Relaxed structures: In(101) on NaCl(110) (rock salt structure)

The metal film is strained to fit the substrate, and the learned potential PET-MAD placed it. DFT then relaxed the substrate's upper half and the film's two nearest planes, with the rest of the film rigid.

The strained film alone (56 In atoms), relaxed in r2SCAN+rVV10:
56
Lattice="0 5.5672 0 -23.6195 0 0 0 0 30.2019" pbc="T T F"
In -21.58 0.004 16.686
In -18.211 0.004 16.686
In -14.838 0.003 16.681
In -11.462 0.001 16.675
In -4.709 0.001 16.671
In -1.333 0.003 16.68
In -23.271 2.788 16.675
In -19.897 2.788 16.677
In -16.522 2.788 16.674
In -13.146 2.787 16.673
In -9.771 2.786 16.676
In -6.401 2.785 16.677
In -3.028 2.787 16.673
In -8.085 5.566 16.663
In -23.275 0.924 19.309
In -19.9 0.924 19.312
In -16.525 0.927 19.311
In -13.149 0.929 19.309
In -9.774 0.928 19.31
In -6.4 0.928 19.309
In -3.028 0.927 19.308
In -21.591 3.71 19.315
In -18.216 3.712 19.314
In -14.842 3.714 19.309
In -11.468 3.714 19.308
In -8.092 3.713 19.31
In -4.718 3.714 19.309
In -1.346 3.712 19.311
In -21.626 1.794 21.948
In -18.252 1.794 21.948
In -14.878 1.794 21.948
In -11.504 1.794 21.948
In -8.129 1.794 21.948
In -4.755 1.794 21.948
In -1.381 1.794 21.948
In -23.313 4.577 21.948
In -19.939 4.577 21.948
In -16.565 4.577 21.948
In -13.191 4.577 21.948
In -9.816 4.577 21.948
In -6.442 4.577 21.948
In -3.068 4.577 21.948
In -23.477 2.631 24.647
In -20.103 2.631 24.647
In -16.729 2.631 24.647
In -13.355 2.631 24.647
In -9.98 2.631 24.647
In -6.606 2.631 24.647
In -3.232 2.631 24.647
In -21.79 5.415 24.647
In -18.416 5.415 24.647
In -15.042 5.415 24.647
In -11.667 5.415 24.647
In -8.293 5.415 24.647
In -4.919 5.415 24.647
In -1.545 5.415 24.647

The substrate's slab alone (30 Cl and 30 Na atoms), relaxed in r2SCAN+rVV10:
60
Lattice="0 5.5672 0 -23.6195 0 0 0 0 30.2019" pbc="T T F"
Cl -21.644 0 5.5
Cl -17.708 0 5.5
Cl -13.771 0 5.5
Cl -9.835 0 5.5
Cl -5.898 0 5.5
Cl -1.961 0 5.5
Na -21.657 2.788 5.679
Na -17.72 2.788 5.679
Na -13.784 2.788 5.679
Na -9.847 2.788 5.679
Na -5.91 2.788 5.679
Na -1.974 2.788 5.679
Na -23.61 0.002 7.423
Na -19.673 0.002 7.423
Na -15.737 0.002 7.423
Na -11.8 0.002 7.423
Na -7.864 0.002 7.423
Na -3.927 0.002 7.423
Cl -19.683 2.784 7.505
Cl -15.747 2.784 7.505
Cl -11.81 2.784 7.505
Cl -7.873 2.784 7.505
Cl -3.937 2.784 7.505
Cl 0 2.784 7.505
Cl -21.651 0 9.481
Cl -17.715 0 9.481
Cl -13.778 0 9.481
Cl -9.841 0 9.481
Cl -5.905 0 9.481
Cl -1.968 0 9.481
Na -21.651 2.784 9.481
Na -17.715 2.784 9.481
Na -13.778 2.784 9.481
Na -9.841 2.784 9.481
Na -5.905 2.784 9.481
Na -1.968 2.784 9.481
Na -19.697 0.004 11.539
Na -15.76 0.004 11.539
Na -11.824 0.004 11.539
Na -7.887 0.004 11.539
Na -3.95 0.004 11.539
Na -0.014 0.004 11.539
Cl -19.684 2.785 11.452
Cl -15.747 2.785 11.452
Cl -11.811 2.785 11.452
Cl -7.874 2.785 11.452
Cl -3.937 2.785 11.452
Cl -0.001 2.785 11.452
Na -21.657 2.795 13.275
Na -17.72 2.795 13.275
Na -13.784 2.795 13.275
Na -9.847 2.795 13.275
Na -5.91 2.795 13.275
Na -1.974 2.795 13.275
Cl -21.666 0 13.451
Cl -17.729 0 13.451
Cl -13.793 0 13.451
Cl -9.856 0 13.451
Cl -5.92 0 13.451
Cl -1.983 0 13.451

The strained film alone (56 In atoms), relaxed in r2SCAN+rVV10:
56
Lattice="0 5.5672 0 -23.6195 0 0 0 0 30.2019" pbc="T T F"
In -21.502 0.018 15.829
In -18.128 0.018 15.829
In -14.754 0.018 15.829
In -11.38 0.018 15.829
In -8.005 0.018 15.829
In -4.631 0.019 15.829
In -1.257 0.019 15.829
In -23.189 2.802 15.829
In -19.815 2.802 15.829
In -16.441 2.802 15.829
In -13.067 2.802 15.829
In -9.693 2.802 15.829
In -6.318 2.802 15.829
In -2.944 2.802 15.829
In -23.236 0.934 18.478
In -19.862 0.935 18.478
In -16.488 0.935 18.478
In -13.113 0.935 18.478
In -9.739 0.934 18.478
In -6.365 0.934 18.478
In -2.991 0.934 18.478
In -21.549 3.718 18.478
In -18.175 3.718 18.478
In -14.8 3.718 18.478
In -11.426 3.718 18.478
In -8.052 3.718 18.478
In -4.678 3.718 18.478
In -1.304 3.718 18.478
In -21.716 1.751 21.131
In -18.342 1.751 21.131
In -14.968 1.751 21.131
In -11.594 1.751 21.131
In -8.219 1.751 21.131
In -4.845 1.751 21.131
In -1.471 1.751 21.131
In -23.404 4.535 21.131
In -20.029 4.535 21.131
In -16.655 4.535 21.131
In -13.281 4.535 21.131
In -9.907 4.535 21.131
In -6.532 4.535 21.131
In -3.158 4.535 21.131
In -23.567 2.589 23.83
In -20.193 2.589 23.83
In -16.819 2.589 23.83
In -13.445 2.589 23.83
In -10.071 2.589 23.83
In -6.696 2.589 23.83
In -3.322 2.589 23.83
In -21.88 5.373 23.83
In -18.506 5.373 23.83
In -15.132 5.373 23.83
In -11.758 5.373 23.83
In -8.383 5.373 23.83
In -5.009 5.373 23.83
In -1.635 5.373 23.83
